Relaxed crystal structures

Sr2IrNbO6 (C2/m), relaxed in r2SCAN:
{"group": "C2/m", "cell": {"a": 9.753, "b": 5.603, "c": 5.677, "beta": 125.58}, "sites": [["Sr", "4i", 0.2512, 0, 0.7482], ["Ir", "2a", 0, 0, 0], ["Nb", "2d", 0, 0.5, 0.5], ["O", "4i", 0.2538, 0, 0.1991], ["O", "8j", 0.0286, 0.2525, 0.2833]]}

Sr2ScOsO6 (C2/m), relaxed in r2SCAN:
{"group": "C2/m", "cell": {"a": 9.796, "b": 5.641, "c": 5.682, "beta": 125.58}, "sites": [["Sr", "4i", 0.2506, 0, 0.7474], ["Os", "2a", 0, 0, 0], ["Sc", "2d", 0, 0.5, 0.5], ["O", "4i", 0.2423, 0, 0.188], ["O", "8j", 0.0285, 0.2433, 0.2705]]}

Sr2ScRuO6 (C2/m), relaxed in r2SCAN:
{"group": "C2/m", "cell": {"a": 9.773, "b": 5.626, "c": 5.671, "beta": 125.65}, "sites": [["Sr", "4i", 0.2507, 0, 0.7471], ["Ru", "2a", 0, 0, 0], ["Sc", "2d", 0, 0.5, 0.5], ["O", "4i", 0.2417, 0, 0.1858], ["O", "8j", 0.0295, 0.2429, 0.2708]]}

Sr2MgIrO6 (C2/m), relaxed in r2SCAN:
{"group": "C2/m", "cell": {"a": 9.667, "b": 5.565, "c": 5.614, "beta": 125.63}, "sites": [["Sr", "4i", 0.2501, 0, 0.7479], ["Ir", "2a", 0, 0, 0], ["Mg", "2d", 0, 0.5, 0.5], ["O", "4i", 0.242, 0, 0.1923], ["O", "8j", 0.026, 0.2431, 0.2673]]}

Sr2TiReO6 (I4/m), relaxed in r2SCAN:
{"group": "I4/m", "cell": {"a": 5.564, "c": 7.896}, "sites": [["Sr", "4d", 0, 0.5, 0.25], ["Ti", "2a", 0, 0, 0], ["Re", "2b", 0, 0, 0.5], ["O", "4e", 0, 0, 0.2483], ["O", "8h", 0.2239, 0.2719, 0]]}

Sr2TaMoO6 (C2/m), relaxed in r2SCAN:
{"group": "C2/m", "cell": {"a": 9.842, "b": 5.68, "c": 5.721, "beta": 125.47}, "sites": [["Sr", "4i", 0.2502, 0, 0.7463], ["Mo", "2a", 0, 0, 0], ["Ta", "2d", 0, 0.5, 0.5], ["O", "4i", 0.2564, 0, 0.1979], ["O", "8j", 0.0307, 0.2549, 0.2873]]}

Sr2NbMoO6 (P-1), relaxed in r2SCAN:
{"group": "P-1", "cell": {"a": 5.667, "b": 5.668, "c": 5.679, "alpha": 60.21, "beta": 60.17, "gamma": 89.92}, "sites": [["Sr", "2i", 0.253, 0.7526, 0.4988], ["Nb", "1a", 0, 0, 0], ["Mo", "1e", 0.5, 0.5, 0], ["O", "2i", 0.1918, 0.7017, 0.0299], ["O", "2i", 0.2624, 0.2295, 0.5075], ["O", "2i", 0.2833, 0.2058, 0.0013]]}

Sr2NbMoO6 (P-1), relaxed in HSE06:
{"group": "P-1", "cell": {"a": 5.658, "b": 5.662, "c": 5.664, "alpha": 60.17, "beta": 60.11, "gamma": 89.84}, "sites": [["Sr", "2i", 0.2543, 0.7539, 0.4973], ["Nb", "1a", 0, 0, 0], ["Mo", "1e", 0.5, 0.5, 0], ["O", "2i", 0.1861, 0.6989, 0.0436], ["O", "2i", 0.2676, 0.2202, 0.5111], ["O", "2i", 0.2796, 0.2062, 0.0019]]}

Sr2ScOsO6 (C2/m), relaxed in HSE06:
{"group": "C2/m", "cell": {"a": 9.777, "b": 5.632, "c": 5.668, "beta": 125.56}, "sites": [["Sr", "4i", 0.2506, 0, 0.7469], ["Os", "2a", 0, 0, 0], ["Sc", "2d", 0, 0.5, 0.5], ["O", "4i", 0.2418, 0, 0.1868], ["O", "8j", 0.0289, 0.2428, 0.2704]]}

Sr2ZrReO6 (C2/m), relaxed in r2SCAN:
{"group": "C2/m", "cell": {"a": 9.919, "b": 5.713, "c": 5.757, "beta": 125.63}, "sites": [["Sr", "4i", 0.251, 0, 0.7457], ["Re", "2a", 0, 0, 0], ["Zr", "2d", 0, 0.5, 0.5], ["O", "4i", 0.2457, 0, 0.1824], ["O", "8j", 0.0336, 0.2458, 0.2792]]}
